Relaxed surfaces of GeFe8Co2 (P-1)

Miller indices refer to the conventional cell with roughly a = 4.8 Å, b = 4.8 Å, c = 6.2 Å, alpha = 69.8°, beta = 78.0°, gamma = 84.8°. A slab's termination, or an adsorbate's site, needn't be the most stable one. Unless it was free, the lattice is the bulk crystal's, which may come from another functional.

A (120) slab (12 Co, 48 Fe and 6 Ge atoms, net moment 151.9 μB), relaxed in r2SCAN:
66
Lattice="6.2457 0 0 0.3894 10.197 0 0 0 24.347" pbc="T T F"
Ge 0.989 4.176 6.98
Fe 4.254 0.536 7.115
Fe 0.352 1.429 7.148
Fe 4.907 3.234 7.133
Fe 3.325 5.104 7.138
Fe 1.611 6.913 7.071
Fe 2.361 9.74 7.066
Co 2.667 2.339 7.213
Co 5.558 6.007 7.203
Fe 3.979 7.831 7.182
Fe 6.295 8.849 7.208
Co 6.217 0.046 9.129
Fe 2.265 0.908 9.086
Fe 2.966 3.719 9.109
Fe 5.255 4.657 9.133
Co 3.638 6.459 9.144
Fe 5.917 7.389 9.132
Fe 4.334 9.303 9.124
Fe 4.616 1.85 9.162
Fe 0.662 2.809 9.185
Fe 1.344 5.583 9.162
Ge 2.001 8.341 9.172
Fe 3.271 5.09 11.136
Fe 3.975 7.889 11.111
Fe 6.27 8.839 11.143
Co 4.275 0.446 11.163
Fe 0.296 1.377 11.171
Ge 2.627 2.322 11.162
Fe 4.954 3.281 11.169
Co 0.973 4.209 11.156
Fe 5.612 6.015 11.187
Fe 1.666 6.968 11.218
Fe 2.363 9.773 11.2
Fe 4.589 1.866 13.129
Fe 4.282 9.258 13.147
Fe 2.28 0.945 13.236
Fe 0.643 2.819 13.16
Fe 2.984 3.744 13.211
Co 5.283 4.625 13.191
Fe 1.301 5.553 13.178
Ge 3.629 6.512 13.185
Fe 5.96 7.457 13.176
Co 1.98 8.388 13.184
Fe 6.62 10.192 13.204
Ge 4.255 0.493 15.175
Fe 0.339 1.445 15.215
Co 2.618 2.375 15.203
Fe 4.912 3.251 15.185
Fe 1.001 4.177 15.214
Fe 3.29 5.115 15.238
Fe 5.593 6.025 15.162
Fe 1.639 6.984 15.185
Co 6.284 8.788 15.218
Fe 2.311 9.728 15.223
Fe 3.991 7.926 15.261
Co 0.697 2.827 17.144
Co 3.589 6.495 17.134
Fe 6.596 10.182 17.139
Fe 2.277 1.003 17.165
Fe 2.931 3.73 17.209
Fe 1.348 5.6 17.214
Fe 5.903 7.405 17.199
Fe 2.002 8.298 17.232
Fe 4.645 1.921 17.276
Fe 4.284 9.291 17.281
Ge 5.266 4.658 17.367

A (212) slab (12 Co, 48 Fe and 6 Ge atoms, net moment 151.8 μB), relaxed in r2SCAN:
66
Lattice="6.999 0 0 2.3822 9.075 0 0 0 24.3664" pbc="T T F"
Ge 4.707 8.261 6.986
Fe 4.686 0.751 7.128
Fe 6.964 2.414 7.076
Fe 4.675 3.272 7.142
Fe 2.37 4.143 7.075
Fe 4.708 5.746 7.111
Fe 2.331 6.627 7.145
Co 6.961 0.015 7.204
Fe 2.331 1.685 7.18
Fe 7.027 4.925 7.188
Co 7.041 7.355 7.206
Fe 1.143 0.777 9.121
Fe 5.806 1.651 9.14
Co 3.525 2.438 9.137
Co 5.811 4.111 9.138
Fe 3.529 4.901 9.12
Fe 5.849 6.557 9.098
Fe 8.2 8.243 9.11
Ge 1.176 3.284 9.161
Fe 8.214 5.786 9.164
Fe 3.54 7.39 9.162
Fe 5.864 9.064 9.178
Fe 2.329 1.606 11.128
Fe 4.673 3.288 11.146
Fe 6.994 4.88 11.142
Fe 4.677 0.83 11.2
Fe 6.995 2.423 11.202
Fe 2.354 4.11 11.218
Fe 4.668 5.77 11.179
Co 2.385 6.555 11.174
Ge 7.027 7.391 11.167
Co 4.668 8.237 11.161
Fe 2.383 9.014 11.168
Fe 8.169 5.72 13.148
Fe 1.141 0.817 13.198
Co 5.856 1.594 13.206
Ge 3.496 2.44 13.2
Co 1.14 3.275 13.193
Fe 5.856 4.06 13.187
Fe 3.53 4.951 13.224
Fe 5.851 6.543 13.221
Fe 3.529 7.407 13.164
Fe 8.195 8.225 13.239
Fe 5.847 9.001 13.166
Fe 4.66 0.766 15.189
Fe 6.984 2.441 15.205
Fe 2.31 4.045 15.202
Fe 6.995 4.93 15.246
Co 4.712 5.72 15.229
Ge 2.349 6.546 15.205
Co 6.998 7.393 15.229
Fe 4.718 8.18 15.226
Fe 2.382 9.054 15.246
Fe 2.323 1.588 15.256
Fe 4.675 3.273 15.269
Fe 3.456 0.005 17.238
Co 1.181 0.741 17.162
Co 3.483 2.476 17.161
Fe 1.194 3.204 17.221
Fe 3.496 4.906 17.179
Fe 5.849 6.559 17.224
Fe 8.193 8.146 17.187
Fe 5.816 4.084 17.256
Fe 8.154 5.687 17.291
Fe 3.559 7.416 17.291
Ge 5.817 1.57 17.381

A (001) slab (8 Co, 32 Fe and 4 Ge atoms, net moment 101.8 μB), relaxed in r2SCAN:
44
Lattice="4.7303 0 0 -0.8841 9.4518 0 0 0 25.6568" pbc="T T F"
Ge -0.86 9.34 7.198
Fe 3.401 1.933 7.656
Fe 3.021 6.749 7.727
Fe 1.581 8.794 8.08
Fe 2.181 4.109 8.172
Co 1.278 1.432 8.64
Co 0.909 6.099 8.706
Fe -0.038 3.451 9.093
Fe -0.452 8.101 9.235
Fe 3.871 0.773 9.694
Fe 3.469 5.516 9.723
Fe 2.539 2.819 10.193
Fe 2.092 7.548 10.222
Fe 1.707 0.176 10.701
Fe 1.269 4.886 10.699
Co 0.391 2.165 11.222
Co -0.037 6.886 11.279
Fe 3.894 4.198 11.765
Fe 3.445 8.936 11.764
Fe 3.025 1.508 12.314
Fe 2.579 6.246 12.305
Ge 1.697 3.584 12.82
Ge 1.256 8.337 12.837
Fe 0.812 0.962 13.343
Fe 0.373 5.676 13.352
Fe 4.239 2.986 13.893
Fe 3.789 7.724 13.892
Co 3.446 0.305 14.435
Co 2.99 5.036 14.378
Fe 2.13 2.294 14.956
Fe 1.684 7.036 14.957
Fe 0.861 4.374 15.435
Fe 0.414 9.103 15.464
Fe -0.516 6.406 15.934
Fe -0.034 1.697 15.963
Fe 3.405 3.82 16.422
Fe 2.991 8.471 16.563
Co 2.559 1.038 17.017
Co 2.044 5.823 16.951
Fe 0.772 7.813 17.485
Fe 1.371 3.127 17.577
Fe -0.068 5.173 17.93
Fe 0.436 0.537 18
Ge 3.813 2.581 18.459

A (-121) slab (12 Co, 48 Fe and 6 Ge atoms, net moment 151.8 μB), relaxed in r2SCAN:
66
Lattice="7.4366 0 0 -0.5739 8.5884 0 0 0 24.2795" pbc="T T F"
Ge 0.018 0.023 6.975
Fe 4.714 0.787 7.078
Fe 1.923 1.676 7.122
Fe 6.619 2.431 7.114
Fe 3.934 3.133 7.086
Fe 2.94 5.45 7.081
Fe 0.213 6.187 7.077
Fe 4.947 6.953 7.127
Fe 2.179 7.818 7.149
Co 1.057 3.942 7.206
Co 5.776 4.684 7.208
Fe 6.026 0.379 9.115
Fe 3.309 1.152 9.07
Fe 0.516 1.912 9.119
Fe 5.228 2.73 9.145
Fe -0.276 4.305 9.126
Fe 4.412 5.119 9.087
Fe 1.634 5.9 9.113
Fe 6.371 6.669 9.095
Co 3.548 7.424 9.059
Co 0.808 8.209 9.129
Ge 2.471 3.515 9.164
Fe 0.019 0.055 11.123
Fe 4.67 0.821 11.145
Fe 1.969 1.584 11.11
Co 6.582 2.349 11.113
Fe 5.762 4.667 11.126
Fe 2.977 5.438 11.133
Ge 4.927 7.039 11.128
Fe 2.184 7.824 11.094
Co 3.863 3.13 11.166
Fe 1.043 3.894 11.171
Fe 0.25 6.254 11.162
Fe 5.221 2.751 13.118
Fe 2.494 3.567 13.147
Fe 4.428 5.112 13.109
Co 1.608 5.876 13.114
Fe 0.801 8.184 13.134
Fe 6.026 0.363 13.156
Fe 3.287 1.182 13.186
Ge 0.544 1.966 13.152
Fe 7.146 4.339 13.153
Co 6.325 6.656 13.166
Fe 3.503 7.421 13.17
Ge 3 5.49 15.115
Fe 0.243 6.276 15.134
Fe 0.019 0.038 15.165
Co 4.663 0.797 15.15
Co 1.923 1.582 15.221
Fe 6.537 2.337 15.185
Fe 3.837 3.105 15.167
Fe 1.059 3.887 15.192
Fe 5.747 4.701 15.153
Fe 4.955 7.093 15.161
Fe 2.162 7.854 15.209
Fe 3.292 1.188 17.13
Co 7.131 4.322 17.071
Co 4.414 5.064 17.073
Fe 0.524 2.053 17.153
Fe 5.258 2.819 17.202
Fe 2.531 3.555 17.198
Fe 1.537 5.873 17.193
Fe 6.289 6.575 17.165
Fe 3.548 7.329 17.157
Fe 0.757 8.218 17.202
Ge 6.027 0.394 17.304

A (1-12) slab (12 Co, 48 Fe and 6 Ge atoms, net moment 151.8 μB), relaxed in r2SCAN:
66
Lattice="7.0062 0 0 2.3184 9.0579 0 0 0 24.3444" pbc="T T F"
Fe 7.079 2.493 7.041
Ge 2.345 4.135 6.962
Fe 4.654 0.832 7.084
Fe 6.968 4.983 7.124
Fe 4.635 5.789 7.098
Fe 7.002 7.419 7.138
Fe 4.68 8.301 7.133
Co 2.377 1.641 7.195
Fe 4.731 3.306 7.161
Co 2.309 6.643 7.179
Fe 9.308 9.038 7.17
Fe 3.572 0.021 9.109
Fe 1.227 0.852 9.127
Ge 5.859 1.683 9.147
Fe 3.482 2.499 9.13
Fe 1.142 3.33 9.128
Co 5.852 4.177 9.115
Fe 3.518 4.948 9.146
Fe 8.186 5.816 9.123
Fe 5.818 6.59 9.142
Fe 3.488 7.432 9.091
Co 8.171 8.235 9.141
Fe 7.001 4.976 11.135
Fe 2.393 6.613 11.133
Fe 6.984 0.032 11.152
Fe 4.648 0.857 11.179
Co 2.355 1.706 11.155
Fe 7.05 2.5 11.19
Fe 4.706 3.347 11.151
Fe 2.339 4.124 11.169
Co 4.684 5.758 11.16
Fe 7.061 7.437 11.174
Ge 4.677 8.257 11.155
Fe 3.556 0.031 13.21
Fe 1.211 0.883 13.176
Fe 5.85 1.66 13.194
Fe 3.507 2.507 13.154
Co 1.195 3.301 13.19
Fe 5.909 4.15 13.166
Fe 3.573 4.975 13.192
Ge 8.198 5.808 13.189
Fe 5.814 6.628 13.171
Fe 3.477 7.452 13.211
Co 8.191 8.307 13.184
Fe 0.033 0.06 15.199
Co 4.705 0.83 15.23
Fe 2.408 1.677 15.217
Fe 7.075 2.508 15.214
Ge 4.698 3.325 15.198
Fe 2.323 4.155 15.217
Fe 6.985 4.986 15.235
Co 4.704 5.83 15.204
Fe 7.057 7.475 15.202
Fe 4.69 8.249 15.222
Fe 2.381 6.633 15.254
Co 1.174 3.366 17.15
Fe 3.589 0.024 17.22
Fe 5.826 1.701 17.184
Fe 3.568 5.027 17.174
Fe 8.195 5.764 17.212
Fe 5.873 6.646 17.206
Co 3.56 7.422 17.166
Fe 8.241 8.276 17.247
Fe 3.478 2.514 17.304
Fe 5.903 4.175 17.26
Ge 1.206 0.872 17.382

A (100) slab (12 Co, 48 Fe and 6 Ge atoms, net moment 151.6 μB), relaxed in r2SCAN:
66
Lattice="4.7303 0 0 -0.4513 11.7356 0 0 0 28.0533" pbc="T T F"
Ge -0.391 11.716 7.2
Fe 2.553 1.053 7.54
Fe 0.207 6.934 7.58
Fe 0.43 2.337 7.958
Fe 2.608 8.114 8.014
Fe 2.928 3.433 8.343
Fe 0.401 9.318 8.32
Co 0.826 4.616 8.781
Co 2.991 10.432 8.787
Fe 3.441 5.771 9.148
Fe 0.893 11.608 9.259
Fe 3.846 1.026 9.558
Fe 1.273 6.884 9.61
Co 1.737 2.193 9.984
Co 3.904 8.059 9.988
Fe 4.315 3.345 10.409
Fe 1.738 9.197 10.441
Fe 2.145 4.472 10.82
Fe 4.288 10.312 10.844
Fe 0.027 5.612 11.313
Fe 2.193 11.479 11.324
Ge 0.442 0.905 11.707
Ge 2.585 6.782 11.73
Fe 2.981 2.082 12.094
Fe 0.389 7.938 12.114
Fe 0.864 3.236 12.558
Fe 3.004 9.097 12.579
Fe 3.412 4.36 12.979
Fe 0.829 10.225 12.987
Co 1.275 5.492 13.421
Co 3.422 11.361 13.421
Fe 1.77 0.808 13.849
Fe 3.909 6.665 13.867
Fe 4.287 1.928 14.186
Fe 1.695 7.785 14.204
Co 2.191 3.101 14.632
Co 4.323 8.967 14.632
Fe 0.053 4.233 15.074
Fe 2.185 10.104 15.067
Fe 2.601 5.357 15.495
Fe 0.01 11.231 15.474
Fe 3.077 0.655 15.94
Fe 0.485 6.511 15.959
Ge 0.881 1.811 16.323
Ge 3.023 7.689 16.346
Fe 3.439 2.981 16.74
Fe 0.821 8.85 16.729
Fe 1.32 4.121 17.234
Fe 3.456 10.017 17.209
Fe 3.881 5.248 17.644
Fe 1.276 11.132 17.612
Co 4.292 0.534 18.065
Co 1.729 6.401 18.069
Fe 2.193 1.709 18.444
Fe 4.35 7.567 18.495
Fe 2.122 8.721 18.794
Fe 0.025 2.822 18.905
Co 2.639 3.977 19.273
Co 0.024 9.897 19.267
Fe 0.538 5.16 19.71
Fe 2.613 11.011 19.734
Fe 0.858 0.479 20.039
Fe 3.036 6.257 20.096
Fe 3.258 1.659 20.473
Fe 0.912 7.54 20.513
Ge 3.406 8.613 20.854

A (012) slab (8 Co, 32 Fe and 4 Ge atoms, net moment 101.9 μB), relaxed in r2SCAN:
44
Lattice="4.7465 0 0 -0.4412 9.3721 0 0 0 25.4116" pbc="T T F"
Fe 4.228 1.527 7.193
Fe 1.748 2.665 7.407
Co 3.872 3.808 7.708
Fe 1.23 4.993 7.842
Fe 3.425 6.147 8.095
Ge 0.855 7.432 8.239
Fe 3.067 8.644 8.621
Fe 0.948 0.464 8.828
Co 3.06 1.598 9.165
Fe 0.438 2.825 9.431
Fe 2.599 3.986 9.695
Fe 0 5.223 9.975
Fe 2.2 6.379 10.196
Co 4.327 7.585 10.462
Fe 1.73 8.723 10.708
Fe 4.324 0.554 10.977
Ge 1.764 1.775 11.291
Fe 3.965 2.971 11.552
Fe 1.356 4.203 11.809
Co 3.507 5.344 12.018
Fe 0.863 6.563 12.289
Fe 3.06 7.703 12.549
Fe 0.465 8.936 12.862
Fe 3.104 0.704 13.123
Co 0.459 1.923 13.393
Fe 2.61 3.065 13.603
Fe 0.001 4.297 13.86
Ge 2.202 5.492 14.121
Fe 4.389 6.713 14.435
Fe 1.795 7.916 14.704
Co 3.944 9.054 14.95
Fe 1.766 0.888 15.216
Fe 3.966 2.045 15.436
Fe 1.367 3.281 15.716
Fe 3.528 4.442 15.981
Co 0.906 5.669 16.247
Fe 3.018 6.803 16.583
Fe 0.458 7.995 16.791
Ge 2.67 9.207 17.173
Fe 0.542 1.121 17.316
Fe 2.736 2.274 17.57
Co 0.094 3.459 17.704
Fe 2.218 4.602 18.005
Fe -0.262 5.74 18.218

A (011) slab (12 Co, 48 Fe and 6 Ge atoms, net moment 154.3 μB), relaxed in r2SCAN:
66
Lattice="4.7465 0 0 -1.7635 12.7069 0 0 0 26.946" pbc="T T F"
Ge 2.898 12.645 7.153
Fe 2.901 3.651 7.583
Fe 2.058 10.04 7.567
Fe 2.171 0.879 7.868
Fe 1.266 7.298 7.938
Fe 0.373 4.606 8.263
Fe -0.474 10.86 8.252
Fe 4.339 1.934 8.576
Fe 3.451 8.244 8.586
Co 2.556 5.543 8.982
Co 1.634 11.848 9.053
Co 1.73 2.809 9.353
Co 0.846 9.163 9.362
Fe 0.848 0.078 9.749
Fe -0.047 6.441 9.754
Fe 3.864 3.783 10.157
Fe 2.967 10.119 10.176
Fe 2.992 1.052 10.527
Fe 2.125 7.398 10.53
Fe 1.304 4.689 10.913
Fe 0.402 11.029 10.949
Ge 0.442 1.989 11.347
Ge -0.438 8.34 11.361
Fe 3.443 5.649 11.751
Fe 2.554 11.999 11.752
Fe 2.649 2.937 12.125
Fe 1.756 9.281 12.142
Fe 1.774 0.203 12.502
Fe 0.897 6.555 12.502
Fe 0.042 3.907 12.91
Fe -0.857 10.256 12.928
Co 3.882 1.157 13.301
Co 2.997 7.508 13.314
Co 2.189 4.816 13.632
Co 1.304 11.167 13.645
Fe 1.297 2.068 14.018
Fe 0.398 8.416 14.036
Fe -0.458 5.769 14.444
Fe -1.334 12.121 14.444
Fe 3.431 3.043 14.804
Fe 2.537 9.387 14.821
Fe 2.633 0.324 15.194
Fe 1.743 6.675 15.195
Ge 0.877 3.983 15.585
Ge -0.002 10.334 15.599
Fe 0.038 1.295 15.997
Fe -0.864 7.635 16.033
Fe 3.061 4.925 16.416
Fe 2.194 11.272 16.419
Fe 2.22 2.204 16.77
Fe 1.322 8.541 16.789
Fe 0.487 5.883 17.192
Fe -0.408 12.245 17.197
Co -0.406 3.161 17.584
Co -1.291 9.515 17.593
Co 3.552 0.475 17.893
Co 2.63 6.781 17.964
Fe 1.735 4.08 18.36
Fe 0.847 10.39 18.37
Fe 0.914 1.464 18.694
Fe 0.067 7.718 18.683
Fe 3.921 5.026 19.008
Fe 3.015 11.445 19.078
Fe 3.129 2.284 19.379
Fe 2.286 8.672 19.363
Ge 0.525 12.386 19.793

A (013) slab (12 Co, 48 Fe and 6 Ge atoms, net moment 151.4 μB), relaxed in r2SCAN:
66
Lattice="4.7465 0 0 -0.0007 13.4041 0 0 0 24.3052" pbc="T T F"
Fe 0.404 4.26 7.022
Ge 1.299 12.77 6.958
Fe 3.523 0.626 7.134
Fe 0.995 1.858 7.094
Fe 2.629 5.41 7.126
Fe 2.233 7.871 7.087
Fe 1.676 10.278 7.114
Fe 3.872 11.449 7.114
Co 3.116 2.995 7.201
Fe 0.002 6.703 7.153
Co 4.317 9.089 7.193
Fe 2.168 1.127 9.104
Fe 4.343 2.361 9.106
Ge 1.75 3.63 9.135
Fe 3.973 4.841 9.126
Fe 1.363 6.097 9.11
Co 3.505 7.251 9.103
Fe 0.872 8.498 9.091
Fe 3.038 9.675 9.115
Fe 0.44 10.952 9.134
Fe 2.637 12.128 9.109
Co 0.025 13.362 9.12
Fe 3.508 0.52 11.127
Fe 2.608 5.381 11.14
Fe 0.003 6.623 11.128
Ge 2.201 7.863 11.143
Fe 1.799 10.344 11.148
Co 3.948 11.507 11.12
Fe 1.314 12.747 11.117
Fe 0.91 1.79 11.16
Fe 3.096 2.969 11.162
Co 0.455 4.217 11.167
Fe 4.4 9.101 11.159
Co 4.393 2.354 13.139
Fe 1.752 3.602 13.143
Fe 3.938 4.781 13.145
Fe 0.447 10.874 13.146
Fe 2.24 1.19 13.165
Fe 1.34 6.051 13.178
Fe 3.534 7.228 13.188
Co 0.9 8.468 13.186
Fe 3.048 9.631 13.157
Ge 2.647 12.112 13.162
Fe 0.098 13.352 13.177
Fe 3.485 0.474 15.195
Fe 0.875 1.73 15.179
Ge 3.098 2.941 15.17
Fe 0.505 4.21 15.199
Fe 2.68 5.444 15.202
Co 0.075 6.613 15.185
Fe 2.211 7.847 15.196
Fe 4.408 9.023 15.171
Fe 1.81 10.3 15.19
Fe 3.975 11.477 15.214
Co 1.342 12.724 15.202
Co 1.732 3.576 17.104
Co 0.53 10.886 17.112
Fe 2.219 1.161 17.179
Fe 3.853 4.713 17.212
Fe 1.325 5.945 17.171
Fe 0.976 8.526 17.191
Fe 3.171 9.697 17.191
Fe 2.615 12.104 17.218
Fe 0.099 13.272 17.153
Fe 4.444 2.311 17.283
Ge 3.548 7.205 17.347

A (10-1) slab (8 Co, 32 Fe and 4 Ge atoms, net moment 100.9 μB), relaxed in r2SCAN:
44
Lattice="4.7303 0 0 -2.1488 8.2113 0 0 0 27.0528" pbc="T T F"
Fe -1.313 5.9 7.19
Co 0.826 4.752 7.491
Fe 2.946 3.589 7.726
Fe 0.415 2.456 7.981
Fe 2.563 1.218 8.227
Ge -2.123 8.201 8.411
Fe 0.072 7.03 8.867
Fe 2.162 5.818 9.173
Fe -0.406 4.655 9.494
Co 1.737 3.457 9.761
Fe 3.847 2.236 10.039
Fe 1.327 1.106 10.358
Co 1.303 8.117 10.664
Fe -1.303 6.942 10.981
Fe 0.869 5.785 11.287
Fe 2.976 4.556 11.554
Ge 0.43 3.37 11.88
Fe 2.627 2.181 12.199
Fe 0.019 0.96 12.459
Fe 0.054 8.019 12.76
Co 2.194 6.835 13.049
Fe -0.441 5.617 13.352
Fe 1.767 4.49 13.7
Co 3.863 3.272 14.004
Fe 1.272 2.088 14.293
Fe 3.456 0.936 14.594
Fe -1.301 7.926 14.854
Ge 0.896 6.738 15.173
Fe 3.081 5.551 15.499
Fe 0.458 4.322 15.765
Fe 2.629 3.165 16.071
Co 0.023 1.99 16.389
Fe 2.148 0.79 16.695
Fe 2.21 7.871 17.014
Co -0.411 6.65 17.292
Fe 1.732 5.452 17.559
Fe -0.836 4.289 17.88
Fe 1.255 3.077 18.186
Ge 3.449 1.906 18.642
Fe 0.912 0.678 18.826
Fe 0.912 7.651 19.071
Fe -1.62 6.519 19.327
Co 0.5 5.355 19.562
Fe 2.639 4.208 19.863

A (010) slab (12 Co, 48 Fe and 6 Ge atoms, net moment 152.1 μB), relaxed in r2SCAN:
66
Lattice="4.7465 0 0 2.102 12.2082 0 0 0 27.469" pbc="T T F"
Ge 4.695 0.054 7.183
Fe 3.414 2.22 7.536
Fe 2.113 8.2 7.626
Co 5.571 10.272 7.972
Co 2.13 4.209 8.08
Fe 2.235 0.174 8.237
Fe 5.479 6.237 8.272
Fe 0.889 2.199 8.632
Fe 4.355 8.379 8.691
Fe 2.986 10.408 8.937
Fe 4.314 4.232 9.02
Fe 3.013 6.377 9.36
Fe 4.339 0.279 9.58
Fe 3.006 2.334 9.931
Fe 1.707 8.442 9.923
Fe 1.668 4.455 10.292
Fe 5.1 10.552 10.264
Co 1.751 0.416 10.677
Co 5.154 6.522 10.667
Fe 0.453 2.46 11.106
Fe 3.883 8.558 11.095
Ge 3.869 4.552 11.526
Ge 2.552 10.653 11.505
Fe 3.853 0.539 11.944
Fe 2.521 6.642 11.902
Co 2.557 2.577 12.34
Co 5.986 8.681 12.331
Fe 4.74 10.763 12.748
Fe 1.317 4.668 12.767
Fe 1.305 0.654 13.092
Fe 4.721 6.759 13.101
Fe 4.709 2.716 13.491
Fe 3.388 8.816 13.483
Fe 3.46 4.809 13.986
Fe 2.139 10.909 13.978
Fe 3.441 0.762 14.377
Fe 2.127 6.865 14.368
Fe 2.108 2.862 14.721
Fe 5.531 8.957 14.703
Co 0.862 4.944 15.138
Co 4.291 11.047 15.129
Fe 0.893 0.877 15.525
Fe 4.327 6.983 15.567
Ge 2.979 9.073 15.943
Ge 4.296 2.972 15.964
Fe 2.965 5.066 16.374
Fe 6.395 11.165 16.363
Co 2.995 1 16.792
Co 1.694 7.103 16.802
Fe 1.748 3.073 17.205
Fe 5.18 9.17 17.177
Fe 5.141 5.182 17.546
Fe 3.842 11.291 17.538
Fe 0.407 1.138 17.889
Fe 3.835 7.247 18.109
Fe 2.534 9.393 18.449
Fe 3.862 3.217 18.532
Fe 2.493 5.246 18.778
Fe 5.958 11.425 18.837
Fe 2.511 1.242 19.232
Fe 1.369 7.388 19.197
Co 4.718 9.415 19.389
Co 1.277 3.353 19.497
Fe 4.735 5.425 19.843
Fe 3.434 11.405 19.933
Ge 4.797 1.363 20.286

A (01-1) slab (8 Co, 32 Fe and 4 Ge atoms, net moment 102.2 μB), relaxed in r2SCAN with the first 16 atoms held:
44
Lattice="4.7465 0 0 -1.7628 8.8611 0 0 0 26.0521" pbc="T T F"
Ge 3.424 5.281 10.926
Co -0.017 7.4 11.203
Fe 3.004 0.578 11.501
Fe -0.477 2.71 11.721
Fe 0.875 4.76 12.051
Fe 2.091 6.886 12.336
Fe 0.452 0.097 12.576
Fe 1.667 2.223 12.861
Fe 3.02 4.273 13.191
Fe -0.462 6.405 13.411
Co 0.797 8.445 13.709
Ge 3.865 1.702 13.986
Co 0.423 3.82 14.264
Fe 1.682 5.86 14.562
Fe 2.947 7.991 14.781
Fe 1.316 1.18 15.112
Fe 3.838 2.447 7.186
Fe 0.366 4.627 7.348
Co 1.684 6.687 7.727
Ge 2.964 8.85 7.813
Co 1.257 2.138 8.209
Fe 2.583 4.169 8.393
Fe -0.878 6.34 8.605
Fe 0.452 8.405 8.908
Fe 3.41 1.607 9.312
Fe 0.005 3.682 9.515
Fe 1.224 5.807 9.801
Fe 2.576 7.86 10.115
Fe 0.869 1.119 10.357
Co 2.12 3.174 10.659
Fe 2.54 3.308 15.379
Fe -0.886 5.389 15.642
Fe 0.362 7.495 15.93
Fe 3.446 0.703 16.245
Fe -0.024 2.829 16.451
Co 1.257 4.867 16.745
Ge 2.556 6.971 17.148
Co 0.85 0.242 17.343
Fe 2.106 2.282 17.625
Fe 3.395 4.421 17.875
Fe 0.107 6.453 18.086
Fe 1.196 8.743 18.372
Fe -0.371 1.938 18.641
Fe 0.886 4.003 18.868

A (001) slab (4 Co, 16 Fe and 2 Ge atoms, net moment 50.9 μB), relaxed in r2SCAN with the first 8 atoms held:
22
Lattice="4.7303 0 0 -0.442 4.7259 0 0 0 25.1402" pbc="T T F"
Fe 1.714 0.172 10.714
Co 0.396 2.165 11.241
Fe 3.889 4.209 11.762
Fe 3.025 1.515 12.312
Ge 1.697 3.598 12.828
Fe 0.812 0.955 13.345
Fe 4.236 2.987 13.895
Co 3.441 0.305 14.416
Ge 4.274 4.667 7.214
Fe 3.471 2.074 7.672
Fe 2.022 4.093 8.087
Co 1.305 1.432 8.662
Fe -0.02 3.404 9.221
Fe 3.873 0.787 9.698
Fe 2.53 2.825 10.212
Fe 2.135 2.306 14.961
Fe 0.855 4.383 15.462
Fe -0.068 1.688 15.94
Fe 3.428 3.769 16.549
Co 2.513 1.1 16.982
Fe 1.211 3.115 17.483
Fe 0.39 0.601 17.959

A (021) slab (10 Co, 40 Fe and 5 Ge atoms, net moment 127.9 μB), relaxed in r2SCAN:
55
Lattice="4.7465 0 0 -2.204 11.5356 0 0 0 26.0534" pbc="T T F"
Fe 1.265 6.589 7.177
Co 2.566 4.573 7.662
Fe 2.065 9.185 7.821
Fe 3.825 2.486 7.889
Fe -1.26 7.14 8.134
Ge 0.35 0.275 8.249
Fe 0.007 4.961 8.493
Fe -0.458 9.738 8.743
Fe 1.322 2.886 8.876
Co 0.865 7.711 9.193
Fe 2.639 0.793 9.294
Fe 2.127 5.626 9.623
Co 1.673 10.301 9.864
Fe 3.435 3.493 10.038
Fe 2.987 8.274 10.285
Fe 0.017 1.437 10.455
Ge -0.422 6.186 10.723
Fe -0.907 10.887 10.839
Fe 0.884 4.069 11.069
Fe 0.419 8.849 11.334
Co 2.174 2.016 11.458
Fe 1.765 6.781 11.8
Fe 1.222 11.506 11.933
Co 2.987 4.655 12.171
Fe 2.57 9.44 12.448
Fe -0.459 2.615 12.57
Fe -0.84 7.38 12.881
Ge 0.881 0.538 13.027
Fe 0.399 5.232 13.172
Fe 0.017 9.998 13.484
Fe 1.734 3.172 13.606
Co 1.317 7.957 13.883
Fe 3.082 1.106 14.121
Fe 2.54 5.832 14.253
Co 2.131 10.596 14.595
Fe 3.886 3.763 14.719
Fe -1.326 8.544 14.984
Fe 0.465 1.726 15.214
Ge -0.02 6.426 15.33
Fe -0.459 11.175 15.598
Fe 1.318 4.338 15.768
Fe 0.87 9.119 16.015
Co 2.632 2.312 16.19
Fe 2.178 6.987 16.431
Fe 3.87 0.284 16.759
Co 3.44 4.901 16.86
Fe -1.764 9.726 17.177
Fe 0.017 2.875 17.311
Fe -0.448 7.651 17.561
Ge 1.412 0.802 17.805
Fe 0.818 5.472 17.919
Fe 2.239 3.428 18.232
Fe 0.479 10.127 18.165
Co 1.739 8.039 18.391
Fe 3.039 6.024 18.877

A (102) slab (8 Co, 32 Fe and 4 Ge atoms, net moment 102.2 μB), relaxed in r2SCAN:
44
Lattice="4.7303 0 0 1.2554 10.1215 0 0 0 25.1335" pbc="T T F"
Fe 2.651 0.155 7.236
Fe 3.983 2.277 7.651
Fe 5.081 8.223 7.908
Co 5.251 4.229 8.244
Fe 0.381 0.137 8.324
Ge 1.845 6.269 8.479
Fe 1.725 2.187 8.7
Co 2.969 8.35 9.017
Fe 3.023 4.211 9.232
Fe 2.979 0.233 9.55
Fe 4.233 6.324 9.654
Fe 4.345 2.257 10.01
Fe 5.57 8.365 10.248
Fe 0.816 4.358 10.51
Co 0.831 0.273 10.743
Fe 2.136 6.366 11.002
Ge 2.15 2.338 11.244
Fe 3.402 8.439 11.41
Co 3.431 4.428 11.71
Fe 3.467 0.335 11.997
Fe 4.677 6.443 12.164
Fe 4.682 2.461 12.454
Fe 1.294 8.471 12.679
Fe 1.3 4.489 12.969
Fe 1.254 0.475 13.137
Co 2.545 6.504 13.424
Fe 2.574 2.493 13.723
Ge 3.827 8.594 13.889
Fe 3.841 4.566 14.131
Co 3.89 0.538 14.391
Fe 5.16 6.574 14.623
Fe 0.406 2.567 14.886
Fe 1.631 8.675 15.123
Fe 1.743 4.608 15.48
Fe 1.742 0.578 15.583
Fe 2.953 6.721 15.902
Co 3.007 2.582 16.116
Fe 4.252 8.745 16.434
Ge 4.131 4.663 16.655
Fe 4.34 0.673 16.81
Co 5.456 6.703 16.89
Fe 0.895 2.709 17.226
Fe 1.993 8.655 17.483
Fe 2.07 0.656 17.898
